Relaxed structures from a DFT study of these cases:
- bis(acetylacetonato)dioxomolybdenum adsorbed on a full inhibitor layer of acetic acid (bound by AcOH → C2H3O* + O* + ½ H2; 3.9 per nm²) on bare Mo(110)
- the reaction MoO2(acac)2 → MoO(acac)2* + O* (MoO2(acac)2 = bis(acetylacetonato)dioxomolybdenum) at a full inhibitor layer of acetic acid (bound by AcOH → C2H3O* + O* + ½ H2; 3.9 per nm²) on bare Mo(110)
- the reaction MoO2(acac)2 → C10H13MoO6* + H* (by C-H scission; MoO2(acac)2 = bis(acetylacetonato)dioxomolybdenum) at a full inhibitor layer of acetic acid (bound by AcOH → C2H3O* + O* + ½ H2; 3.9 per nm²) on bare Mo(110)
- the reaction [O]* + MoO2(acac)2 → acac* + [O]MoO2(acac) (MoO2(acac)2 = bis(acetylacetonato)dioxomolybdenum) at a full inhibitor layer of acetic acid (bound by AcOH → C2H3O* + O* + ½ H2; 3.9 per nm²) on bare Mo(110)
- bis(acetylacetonato)dioxomolybdenum adsorbed on a full inhibitor layer of acetic acid (bound by AcOH → C2H3O* + O* + ½ H2; 3.9 per nm²), less one molecule per cell, on bare Mo(110)
- the reaction MoO2(acac)2 → C10H13MoO6* + H* (by C-H scission; MoO2(acac)2 = bis(acetylacetonato)dioxomolybdenum) at a full inhibitor layer of acetic acid (bound by AcOH → C2H3O* + O* + ½ H2; 3.9 per nm²), less one molecule per cell, on bare Mo(110)

They can include metastable forms and reference structures, such as a clean host or a free molecule. Learned potentials proposed many of the starting structures, and made any amorphous part.

A slab (C22H32Mo89O18), relaxed in r2SCAN+rVV10 with the first 44 atoms held:
161
Lattice="12.9631 0 0 -6.1003 11.8623 0 0 0 27.5" pbc="T T F"
Mo 6.482 0 6
Mo 9.15 0.539 6
Mo 11.819 1.078 6
Mo 1.525 1.618 6
Mo 4.194 2.157 6
Mo 6.863 2.696 6
Mo 9.532 3.235 6
Mo -0.762 3.774 6
Mo 1.906 4.314 6
Mo 4.575 4.853 6
Mo 7.244 5.392 6
Mo -3.05 5.931 6
Mo -0.381 6.47 6
Mo 2.288 7.01 6
Mo 4.957 7.549 6
Mo 7.625 8.088 6
Mo -2.669 8.627 6
Mo 0 9.166 6
Mo 2.669 9.706 6
Mo 5.338 10.245 6
Mo -4.957 10.784 6
Mo -2.288 11.323 6
Mo 0 0 8.223
Mo 2.669 0.539 8.223
Mo 5.338 1.078 8.223
Mo 8.007 1.618 8.223
Mo 10.676 2.157 8.223
Mo 0.381 2.696 8.223
Mo 3.05 3.235 8.223
Mo 5.719 3.774 8.223
Mo 8.388 4.314 8.223
Mo -1.906 4.853 8.223
Mo 0.763 5.392 8.223
Mo 3.431 5.931 8.223
Mo 6.1 6.47 8.223
Mo 8.769 7.01 8.223
Mo -1.525 7.549 8.223
Mo 1.144 8.088 8.223
Mo 3.813 8.627 8.223
Mo 6.482 9.166 8.223
Mo -3.813 9.706 8.223
Mo -1.144 10.245 8.223
Mo 1.525 10.784 8.223
Mo 4.194 11.323 8.223
Mo 1.556 1.649 10.448
Mo 6.848 2.697 10.43
Mo 1.903 4.336 10.443
Mo 7.253 5.403 10.426
Mo 9.889 5.906 10.427
Mo 7.629 8.084 10.423
Mo 0.01 9.156 10.393
Mo -4.931 10.779 10.433
Mo 0.385 11.813 10.409
Mo 9.154 0.546 10.524
Mo 11.805 1.074 10.491
Mo 4.19 2.155 10.452
Mo 9.498 3.244 10.491
Mo -0.77 3.748 10.451
Mo 4.578 4.844 10.457
Mo -0.392 6.465 10.463
Mo 2.333 7.038 10.458
Mo 4.986 7.541 10.48
Mo -2.648 8.632 10.488
Mo 2.703 9.726 10.492
Mo 5.336 10.267 10.503
Mo -2.304 11.338 10.464
Mo 0.747 5.426 12.529
Mo 0.057 0.098 12.574
Mo 5.407 1.05 12.58
Mo 5.741 3.769 12.575
Mo 8.385 4.244 12.646
Mo 6.073 6.476 12.64
Mo -1.569 7.541 12.613
Mo 1.142 8.101 12.645
Mo -3.9 9.754 12.646
Mo 2.687 0.615 12.712
Mo 7.953 1.516 12.666
Mo 0.303 2.767 12.655
Mo 3.008 3.306 12.734
Mo -1.851 4.896 12.666
Mo 3.425 5.878 12.684
Mo 8.818 7.027 12.692
Mo 3.903 8.668 12.714
Mo 6.57 9.239 12.662
Mo -1.176 10.282 12.75
Mo 1.443 10.694 12.662
Mo 10.685 2.174 12.761
Mo 4.282 11.25 13.121
H 2.355 9.187 13.579
O 9.017 2.768 13.837
O 4.561 7.065 13.811
O 8.622 0.017 13.886
O -0.28 4.325 13.851
O 1.747 6.557 13.871
O 6.054 10.692 13.901
C 4.685 2.319 14.062
O 9.377 5.456 14.139
O 7.138 7.601 14.142
O -0.436 8.504 14.126
C -0.663 1.412 14.202
C -2.502 6.346 14.217
C 8.181 8.524 14.217
O 3.334 1.985 14.282
C 0.256 9.7 14.3
O -3.594 11.081 14.301
C -2.229 11.152 14.349
O 3.092 4.668 14.405
O 10.998 1.012 14.453
H 5.877 4.002 14.824
C 5.382 3.052 15.172
H 1.005 2.317 15.275
C 3.898 9.814 15.345
H 2.917 10.255 15.382
C 0.038 1.839 15.463
H 6.191 2.455 15.601
C -2.062 6.457 15.644
C -4.456 8.836 15.648
O 2.922 7.731 15.711
H 4.688 10.471 15.691
C -1.842 11.651 15.715
H 5.296 0.101 15.782
Mo 2.539 5.807 15.812
H -1.326 7.244 15.786
H -3.401 9.076 15.765
C 0.589 9.855 15.75
H 4.676 3.382 15.932
H -1.592 5.513 15.936
C 3.984 8.5 15.881
H 3.608 0.62 15.985
H -0.589 2.525 16.042
H 1.289 9.07 16.043
H 7.926 9.702 15.981
H 1.026 10.829 15.966
H 0.228 0.934 16.056
O 0.896 5.659 16.166
H -2.926 6.626 16.291
H 8.258 7.979 16.272
H -0.312 9.718 16.35
O 4.562 5.739 16.447
H -2.022 10.852 16.442
C 5.125 8.026 16.547
H 7.269 5.767 16.687
O 2.721 3.968 16.806
C 5.355 6.685 16.795
H 5.897 8.742 16.786
C 6.622 6.218 17.447
H 1.897 1.621 17.492
O 2.534 6.517 17.883
H 7.16 7.03 17.934
C 2.397 3.63 17.993
H 3.506 1.831 18.159
H 6.388 5.441 18.176
C 2.466 2.155 18.253
C 2.186 5.894 18.923
C 2.057 4.502 19.02
H 2.099 1.897 19.244
H 1.786 4.079 19.976
H 1.009 7.322 19.951
C 1.925 6.753 20.126
H 2.734 7.476 20.237
H 1.814 6.171 21.038

A slab (C22H32Mo89O18, net moment 2 μB), relaxed in r2SCAN+rVV10 with the first 44 atoms held:
161
Lattice="12.9631 0 0 -6.1003 11.8623 0 0 0 27.5" pbc="T T F"
Mo 6.482 0 6
Mo 9.15 0.539 6
Mo 11.819 1.078 6
Mo 1.525 1.618 6
Mo 4.194 2.157 6
Mo 6.863 2.696 6
Mo 9.532 3.235 6
Mo -0.762 3.774 6
Mo 1.906 4.314 6
Mo 4.575 4.853 6
Mo 7.244 5.392 6
Mo -3.05 5.931 6
Mo -0.381 6.47 6
Mo 2.288 7.01 6
Mo 4.957 7.549 6
Mo 7.625 8.088 6
Mo -2.669 8.627 6
Mo 0 9.166 6
Mo 2.669 9.706 6
Mo 5.338 10.245 6
Mo -4.957 10.784 6
Mo -2.288 11.323 6
Mo 0 0 8.223
Mo 2.669 0.539 8.223
Mo 5.338 1.078 8.223
Mo 8.007 1.618 8.223
Mo 10.676 2.157 8.223
Mo 0.381 2.696 8.223
Mo 3.05 3.235 8.223
Mo 5.719 3.774 8.223
Mo 8.388 4.314 8.223
Mo -1.906 4.853 8.223
Mo 0.763 5.392 8.223
Mo 3.431 5.931 8.223
Mo 6.1 6.47 8.223
Mo 8.769 7.01 8.223
Mo -1.525 7.549 8.223
Mo 1.144 8.088 8.223
Mo 3.813 8.627 8.223
Mo 6.482 9.166 8.223
Mo -3.813 9.706 8.223
Mo -1.144 10.245 8.223
Mo 1.525 10.784 8.223
Mo 4.194 11.323 8.223
Mo 1.501 1.618 10.39
Mo 2.325 7.006 10.416
Mo 7.632 8.112 10.42
Mo 0.013 9.174 10.415
Mo 5.309 10.275 10.435
Mo -4.957 10.771 10.434
Mo 0.394 11.859 10.435
Mo 9.14 0.566 10.474
Mo 11.806 1.078 10.452
Mo 4.182 2.151 10.498
Mo 6.86 2.716 10.457
Mo 9.518 3.253 10.507
Mo -0.766 3.77 10.464
Mo 1.92 4.322 10.456
Mo 4.62 4.874 10.487
Mo 7.274 5.422 10.493
Mo 9.908 5.929 10.485
Mo -0.37 6.484 10.462
Mo 4.968 7.571 10.468
Mo -2.651 8.643 10.486
Mo 2.68 9.71 10.466
Mo -2.28 11.34 10.494
Mo 0.001 0.19 12.597
Mo 2.467 0.592 12.638
Mo 3.047 3.154 12.61
Mo 0.818 5.426 12.551
Mo -1.461 7.57 12.613
Mo 1.255 8.048 12.613
Mo -3.801 9.683 12.621
Mo 1.507 10.709 12.617
Mo 5.431 1.095 12.704
Mo 7.922 1.581 12.714
Mo 10.639 2.219 12.691
Mo 0.282 2.811 12.681
Mo 5.726 3.778 12.674
Mo -1.85 4.991 12.733
Mo 3.458 5.897 12.73
Mo 6.232 6.61 12.669
Mo 3.979 8.561 12.659
Mo 6.515 9.329 12.656
Mo -1.116 10.304 12.695
Mo 4.168 11.296 12.718
Mo 8.43 4.305 12.825
Mo 8.873 7.188 12.776
O 4.125 4.315 13.817
O 8.654 0.022 13.867
O 9.089 2.703 13.919
O -0.237 4.375 13.896
O 1.875 6.553 13.884
O 4.91 9.803 13.899
O 6.692 5.044 13.966
O 4.709 6.902 14.042
O -2.796 11.063 14.021
O 11.368 0.638 14.142
O -0.32 8.643 14.133
C -0.622 1.613 14.226
C 0.764 9.521 14.215
O 2.947 1.753 14.287
O 9.759 5.096 14.331
C -2.705 6.412 14.262
C 7.819 8.756 14.266
O 7.485 7.35 14.4
C 4.249 1.354 14.615
C -1.67 11.753 14.577
H -4.59 10.426 15.478
C -0.275 1.936 15.648
Mo 6.139 6.206 15.638
C -2.234 6.821 15.629
H -1.837 7.832 15.645
H 2.105 8.701 15.629
C 8.108 9.377 15.604
C 1.385 9.521 15.583
H 0.621 2.554 15.699
H 4.678 3.163 15.662
C 4.803 2.093 15.796
H -1.254 10.028 15.787
H 1.918 10.457 15.75
H 5.864 1.89 15.924
C -1.272 11.111 15.878
H -1.457 6.13 15.977
H 8.623 2.362 16.05
H -1.103 2.482 16.115
H 1.847 4.918 16.086
H -4.028 8.87 16.113
H -0.104 1.008 16.204
O 5.373 7.992 16.24
H 7.222 9.308 16.24
H -0.297 11.456 16.213
O 6.998 4.383 16.269
H -3.078 6.752 16.324
H 0.653 9.354 16.376
H 4.282 10.297 16.43
O 4.543 5.364 16.549
H -2.016 11.375 16.64
H 4.27 1.796 16.712
C 4.319 8.237 16.919
C 3.465 5.925 16.956
C 8.338 2.631 17.072
C 7.908 4.063 17.094
C 2.289 5.016 17.086
C 3.355 7.286 17.249
O 7.162 6.79 17.328
C 4.185 9.671 17.321
H 7.498 1.996 17.362
H 2.604 4.024 17.409
H 2.446 7.628 17.723
H 9.169 2.453 17.751
H 1.528 5.419 17.753
H 3.244 9.874 17.827
C 8.492 4.96 17.996
H 5.016 9.921 17.986
C 8.066 6.273 18.076
H -3.894 8.082 18.554
H 9.272 4.612 18.657
C 8.645 7.222 19.078
H 9.412 6.753 19.69
H 7.846 7.602 19.719

A slab (C17H25Mo88O13), relaxed in r2SCAN+rVV10 with the first 44 atoms held:
143
Lattice="12.9631 0 0 -6.1003 11.8623 0 0 0 27.5" pbc="T T F"
Mo 6.482 0 6
Mo 9.15 0.539 6
Mo 11.819 1.078 6
Mo 1.525 1.618 6
Mo 4.194 2.157 6
Mo 6.863 2.696 6
Mo 9.532 3.235 6
Mo -0.762 3.774 6
Mo 1.906 4.314 6
Mo 4.575 4.853 6
Mo 7.244 5.392 6
Mo -3.05 5.931 6
Mo -0.381 6.47 6
Mo 2.288 7.01 6
Mo 4.957 7.549 6
Mo 7.625 8.088 6
Mo -2.669 8.627 6
Mo 0 9.166 6
Mo 2.669 9.706 6
Mo 5.338 10.245 6
Mo -4.957 10.784 6
Mo -2.288 11.323 6
Mo 0 0 8.223
Mo 2.669 0.539 8.223
Mo 5.338 1.078 8.223
Mo 8.007 1.618 8.223
Mo 10.676 2.157 8.223
Mo 0.381 2.696 8.223
Mo 3.05 3.235 8.223
Mo 5.719 3.774 8.223
Mo 8.388 4.314 8.223
Mo -1.906 4.853 8.223
Mo 0.763 5.392 8.223
Mo 3.431 5.931 8.223
Mo 6.1 6.47 8.223
Mo 8.769 7.01 8.223
Mo -1.525 7.549 8.223
Mo 1.144 8.088 8.223
Mo 3.813 8.627 8.223
Mo 6.482 9.166 8.223
Mo -3.813 9.706 8.223
Mo -1.144 10.245 8.223
Mo 1.525 10.784 8.223
Mo 4.194 11.323 8.223
Mo 1.917 4.336 10.445
Mo 4.608 4.852 10.435
Mo 9.886 5.921 10.45
Mo 2.295 6.994 10.395
Mo 0.013 9.167 10.379
Mo 5.338 10.267 10.448
Mo 0.38 11.841 10.429
Mo 9.15 0.555 10.482
Mo 11.834 1.071 10.465
Mo 1.537 1.631 10.454
Mo 4.196 2.171 10.47
Mo 6.87 2.717 10.48
Mo 9.529 3.236 10.482
Mo -0.761 3.762 10.462
Mo 7.263 5.409 10.512
Mo -0.385 6.47 10.463
Mo 4.972 7.542 10.475
Mo 7.632 8.111 10.451
Mo -2.649 8.647 10.497
Mo 2.685 9.709 10.454
Mo -4.926 10.79 10.454
Mo -2.292 11.339 10.495
Mo 3.818 8.666 12.51
Mo 0.012 0.135 12.58
Mo 3.13 3.314 12.61
Mo 0.825 5.445 12.565
Mo 6.04 6.525 12.578
Mo -1.529 7.595 12.622
Mo 1.189 8.092 12.595
Mo 1.439 10.736 12.638
Mo 2.645 0.625 12.7
Mo 5.377 1.123 12.686
Mo 7.972 1.547 12.701
Mo 10.664 2.212 12.69
Mo 0.276 2.813 12.689
Mo 5.722 3.74 12.669
Mo -1.817 4.941 12.685
Mo 3.43 5.913 12.697
Mo 8.899 7.044 12.733
Mo 6.488 9.265 12.665
Mo -3.97 9.798 12.715
Mo -1.128 10.291 12.74
Mo 4.187 11.324 12.725
Mo 8.49 4.229 12.775
O 9.141 2.668 13.944
O -0.223 4.379 13.901
O 1.894 6.616 13.871
O 4.851 9.726 13.851
O 2.58 11.849 13.866
O 11.505 0.565 14.145
O 7.073 7.657 14.053
O -0.375 8.631 14.133
C -0.544 1.596 14.226
O 9.432 5.598 14.225
C -2.349 6.372 14.24
C 8.12 8.568 14.239
C 0.651 9.57 14.242
O 3.11 2.064 14.25
C 4.505 2.284 14.26
O 6.924 4.531 14.343
O 4.774 6.225 14.335
O -3.518 11.123 14.34
C -2.154 11.129 14.345
C -0.115 1.855 15.637
C 7.009 4.889 15.598
C 4.951 6.284 15.618
C -1.811 6.469 15.637
H -0.82 6.915 15.641
C 1.194 9.615 15.641
H 0.693 2.584 15.672
C 4.912 2.676 15.651
C 8.352 8.748 15.712
H 1.995 10.351 15.713
C -1.659 11.332 15.747
H 5.993 2.658 15.771
H -0.642 11.715 15.788
H 4.534 3.666 15.919
H 8.746 3.655 15.855
H 1.59 8.625 15.886
H -3.664 9.242 15.91
H 0.227 0.919 16.093
H -1.741 5.459 16.055
H 2.92 6.578 16.138
H 3.881 8.045 16.075
H 7.55 9.36 16.139
H -0.962 2.236 16.217
C 6.07 5.714 16.212
H 8.329 7.773 16.209
H 3.758 0.131 16.286
H -2.47 7.064 16.277
H -1.685 10.359 16.253
H 4.475 1.971 16.36
C 8.12 4.33 16.431
C 3.899 6.995 16.39
H 0.421 9.848 16.375
H 8.733 5.133 16.845
H 7.684 3.786 17.275
H 6.194 5.872 17.277
H 4.07 6.941 17.463

A molecule (C5H7MoO5, net moment 1 μB), relaxed in r2SCAN+rVV10:
18
C5H7MoO5
O 1.637 0.272 -3.384
Mo 1.106 -0.749 -2.098
O 2.354 -1.808 -1.68
O -0.078 -1.57 -3.26
C -2.003 -1.636 0.948
C -0.903 -0.847 0.319
O -0.417 -1.33 -0.753
C -0.447 0.344 0.896
C 0.581 1.091 0.34
C 1.073 2.343 0.984
O 1.184 0.778 -0.754
H -1.646 -2.649 1.144
H -2.36 -1.186 1.87
H -2.826 -1.725 0.237
H -0.902 0.689 1.812
H 0.531 2.574 1.897
H 2.137 2.237 1.203
H 0.977 3.17 0.278

A slab (C22H32Mo89O18), relaxed in r2SCAN+rVV10 with the first 44 atoms held:
161
Lattice="12.9631 0 0 -6.1003 11.8623 0 0 0 27.5" pbc="T T F"
Mo 6.482 0 6
Mo 9.15 0.539 6
Mo 11.819 1.078 6
Mo 1.525 1.618 6
Mo 4.194 2.157 6
Mo 6.863 2.696 6
Mo 9.532 3.235 6
Mo -0.762 3.774 6
Mo 1.906 4.314 6
Mo 4.575 4.853 6
Mo 7.244 5.392 6
Mo -3.05 5.931 6
Mo -0.381 6.47 6
Mo 2.288 7.01 6
Mo 4.957 7.549 6
Mo 7.625 8.088 6
Mo -2.669 8.627 6
Mo 0 9.166 6
Mo 2.669 9.706 6
Mo 5.338 10.245 6
Mo -4.957 10.784 6
Mo -2.288 11.323 6
Mo 0 0 8.223
Mo 2.669 0.539 8.223
Mo 5.338 1.078 8.223
Mo 8.007 1.618 8.223
Mo 10.676 2.157 8.223
Mo 0.381 2.696 8.223
Mo 3.05 3.235 8.223
Mo 5.719 3.774 8.223
Mo 8.388 4.314 8.223
Mo -1.906 4.853 8.223
Mo 0.763 5.392 8.223
Mo 3.431 5.931 8.223
Mo 6.1 6.47 8.223
Mo 8.769 7.01 8.223
Mo -1.525 7.549 8.223
Mo 1.144 8.088 8.223
Mo 3.813 8.627 8.223
Mo 6.482 9.166 8.223
Mo -3.813 9.706 8.223
Mo -1.144 10.245 8.223
Mo 1.525 10.784 8.223
Mo 4.194 11.323 8.223
Mo 6.874 2.712 10.439
Mo 2.315 7.015 10.401
Mo 0.011 9.166 10.397
Mo 2.67 9.722 10.445
Mo 5.305 10.286 10.399
Mo -4.946 10.798 10.443
Mo 0.375 11.844 10.43
Mo 9.143 0.563 10.461
Mo 11.822 1.08 10.461
Mo 1.53 1.624 10.452
Mo 4.184 2.157 10.479
Mo 9.525 3.246 10.48
Mo -0.754 3.764 10.456
Mo 1.923 4.318 10.466
Mo 4.611 4.875 10.477
Mo 7.265 5.425 10.508
Mo 9.903 5.926 10.466
Mo -0.371 6.475 10.464
Mo 4.97 7.576 10.476
Mo 7.641 8.101 10.468
Mo -2.641 8.644 10.504
Mo -2.299 11.325 10.508
Mo -0.023 0.146 12.564
Mo 3.095 3.228 12.641
Mo 5.712 3.817 12.649
Mo 0.824 5.444 12.552
Mo -1.491 7.568 12.628
Mo 1.245 8.079 12.623
Mo 3.911 8.609 12.597
Mo 6.47 9.325 12.63
Mo 1.46 10.745 12.609
Mo 2.659 0.581 12.712
Mo 5.316 1.137 12.658
Mo 7.981 1.578 12.679
Mo 10.635 2.241 12.674
Mo 0.274 2.8 12.693
Mo 8.447 4.312 12.735
Mo -1.818 4.939 12.683
Mo 3.446 5.907 12.736
Mo -3.926 9.748 12.708
Mo 4.151 11.348 12.7
Mo 6.208 6.576 12.765
Mo 8.865 7.135 12.783
Mo -1.176 10.256 12.761
H 6.44 2.144 13.73
O 4.536 7.157 13.847
O 8.671 0.001 13.857
O 9.107 2.746 13.894
O -0.229 4.378 13.885
O 1.864 6.583 13.875
O 4.883 9.834 13.853
O 4.219 4.395 13.966
O 6.786 4.901 14.02
O 11.463 0.596 14.13
O -0.3 8.604 14.104
C -0.593 1.622 14.23
O 9.622 5.389 14.166
C 0.647 9.623 14.225
C -2.402 6.429 14.256
O 7.477 7.259 14.33
C 7.579 8.646 14.289
C 4.154 1.381 14.394
O 2.956 1.96 14.379
C -2.502 10.328 14.432
O -3.62 11.079 14.353
C 1.126 9.757 15.64
H 5.402 0.247 15.727
C -0.24 1.916 15.656
H 0.496 2.716 15.715
C -1.885 6.451 15.665
C 7.421 9.195 15.68
H -5.266 10.244 15.748
H 2.098 10.248 15.658
C 4.591 0.969 15.76
Mo 5.931 4.718 15.804
H -1.092 7.182 15.797
H -2.938 8.762 15.817
C -2.377 9.694 15.791
O 6.902 3.034 15.882
H -1.492 5.456 15.897
H 6.361 9.091 15.937
H 7.733 0.617 15.959
H -1.35 9.46 16.049
H 0.162 1.016 16.133
H 3.795 8.635 16.114
H 1.209 8.76 16.081
H 11.819 2.221 16.194
O 4.919 6.309 16.159
H 3.734 0.561 16.303
H 4.934 1.853 16.297
H 0.446 10.353 16.257
H -2.707 6.657 16.358
H 7.991 8.606 16.406
H -2.803 10.358 16.546
C 8.089 1.243 16.761
C 7.743 2.547 16.812
O 4.57 3.915 16.943
C 3.936 6.673 16.907
O 7.232 5.423 17.025
C 3.776 8.139 17.087
H 2.303 2.583 17.209
H 8.796 0.838 17.472
C 3.443 4.353 17.452
C 3.126 5.7 17.496
H 2.858 8.383 17.617
H 4.623 8.527 17.661
C 8.298 3.449 17.795
C 8.055 4.774 17.863
C 2.566 3.283 18.006
H 2.228 6.007 18.012
H 1.654 3.694 18.435
H 9.211 6.494 18.379
H 9.005 3.024 18.497
H 3.103 2.713 18.77
C 8.667 5.685 18.874
H 9.349 5.148 19.53
H 7.884 6.152 19.477

A slab (C22H32Mo89O18), relaxed in r2SCAN+rVV10 with the first 44 atoms held:
161
Lattice="12.9631 0 0 -6.1003 11.8623 0 0 0 27.5" pbc="T T F"
Mo 6.482 0 6
Mo 9.15 0.539 6
Mo 11.819 1.078 6
Mo 1.525 1.618 6
Mo 4.194 2.157 6
Mo 6.863 2.696 6
Mo 9.532 3.235 6
Mo -0.762 3.774 6
Mo 1.906 4.314 6
Mo 4.575 4.853 6
Mo 7.244 5.392 6
Mo -3.05 5.931 6
Mo -0.381 6.47 6
Mo 2.288 7.01 6
Mo 4.957 7.549 6
Mo 7.625 8.088 6
Mo -2.669 8.627 6
Mo 0 9.166 6
Mo 2.669 9.706 6
Mo 5.338 10.245 6
Mo -4.957 10.784 6
Mo -2.288 11.323 6
Mo 0 0 8.223
Mo 2.669 0.539 8.223
Mo 5.338 1.078 8.223
Mo 8.007 1.618 8.223
Mo 10.676 2.157 8.223
Mo 0.381 2.696 8.223
Mo 3.05 3.235 8.223
Mo 5.719 3.774 8.223
Mo 8.388 4.314 8.223
Mo -1.906 4.853 8.223
Mo 0.763 5.392 8.223
Mo 3.431 5.931 8.223
Mo 6.1 6.47 8.223
Mo 8.769 7.01 8.223
Mo -1.525 7.549 8.223
Mo 1.144 8.088 8.223
Mo 3.813 8.627 8.223
Mo 6.482 9.166 8.223
Mo -3.813 9.706 8.223
Mo -1.144 10.245 8.223
Mo 1.525 10.784 8.223
Mo 4.194 11.323 8.223
Mo 1.525 1.613 10.44
Mo 6.869 2.721 10.444
Mo 2.317 7.018 10.4
Mo 0.016 9.167 10.395
Mo 5.311 10.281 10.404
Mo 0.383 11.846 10.424
Mo 9.148 0.562 10.454
Mo 11.826 1.076 10.46
Mo 4.182 2.155 10.47
Mo 9.523 3.247 10.481
Mo -0.761 3.762 10.452
Mo 1.91 4.317 10.451
Mo 4.609 4.877 10.478
Mo 7.261 5.429 10.518
Mo 9.897 5.927 10.474
Mo -0.376 6.478 10.461
Mo 4.975 7.581 10.486
Mo 7.645 8.102 10.477
Mo -2.64 8.646 10.509
Mo 2.677 9.723 10.453
Mo -4.944 10.788 10.453
Mo -2.298 11.324 10.51
Mo 0.804 5.445 12.534
Mo -0.009 0.137 12.555
Mo 5.331 1.137 12.648
Mo 3.051 3.203 12.599
Mo -1.489 7.572 12.627
Mo 1.246 8.088 12.624
Mo 3.919 8.606 12.609
Mo 1.471 10.758 12.605
Mo 2.66 0.574 12.707
Mo 7.987 1.585 12.673
Mo 10.637 2.232 12.653
Mo 0.262 2.802 12.696
Mo 5.695 3.811 12.66
Mo 8.429 4.326 12.749
Mo -1.834 4.949 12.688
Mo 3.426 5.913 12.71
Mo 6.499 9.285 12.675
Mo -3.898 9.742 12.733
Mo 4.17 11.344 12.709
Mo 6.194 6.577 12.79
Mo 8.863 7.159 12.805
Mo -1.155 10.264 12.76
H 6.476 2.137 13.747
O 4.119 4.373 13.847
O 8.681 0.016 13.862
O 9.121 2.749 13.873
O -0.242 4.381 13.881
O 1.848 6.573 13.856
O 4.506 7.12 13.871
O 4.894 9.829 13.868
O 6.763 4.94 13.994
O 11.487 0.583 14.145
O -0.27 8.603 14.104
C -0.565 1.603 14.231
O 9.631 5.371 14.191
C 0.649 9.65 14.223
C -2.422 6.442 14.256
C 4.221 1.48 14.378
O 2.98 1.942 14.384
C 7.561 8.6 14.362
O -3.578 11.099 14.367
O 7.503 7.184 14.464
C -2.443 10.377 14.45
C -0.178 1.886 15.65
C 1.109 9.837 15.638
H 5.678 0.632 15.717
C 4.832 1.318 15.735
H 0.613 2.634 15.7
C -1.907 6.524 15.662
H -1.025 7.155 15.732
C 7.469 9.266 15.707
H -5.02 10.243 15.706
H 2.021 10.432 15.652
C -2.269 9.823 15.835
Mo 6.756 5.597 15.935
H 6.409 9.412 15.925
O 7.759 3.949 16.024
H -1.648 5.511 15.989
H -1.347 9.273 15.954
H 0.163 0.965 16.134
H 8.401 1.469 16.103
H 5.199 2.298 16.062
H 1.3 8.858 16.088
H -3.094 9.154 16.078
H 4.08 9.253 16.12
H -1.057 2.26 16.189
H 0.362 10.356 16.247
H -2.689 6.903 16.326
O 5.567 7.091 16.267
H 4.078 0.981 16.452
H 2.929 3.277 16.544
H 7.888 8.638 16.499
H -2.299 10.648 16.553
O 5.304 4.619 16.765
C 8.737 2.058 16.946
C 4.454 7.311 16.889
C 8.473 3.382 17.012
C 4.09 8.739 17.086
C 4.097 4.931 17.169
C 3.673 6.243 17.301
O 7.987 6.262 17.276
C 3.213 3.774 17.478
H 3.121 8.837 17.569
H 9.33 1.587 17.718
H 2.694 6.433 17.717
H 4.844 9.232 17.706
H 2.308 4.104 17.984
H 3.736 3.041 18.095
C 8.964 4.24 18.068
C 8.739 5.565 18.15
H 9.601 3.785 18.817
H -3.017 7.218 18.752
C 9.318 6.446 19.207
H 8.52 6.962 19.746
H 9.917 5.874 19.913
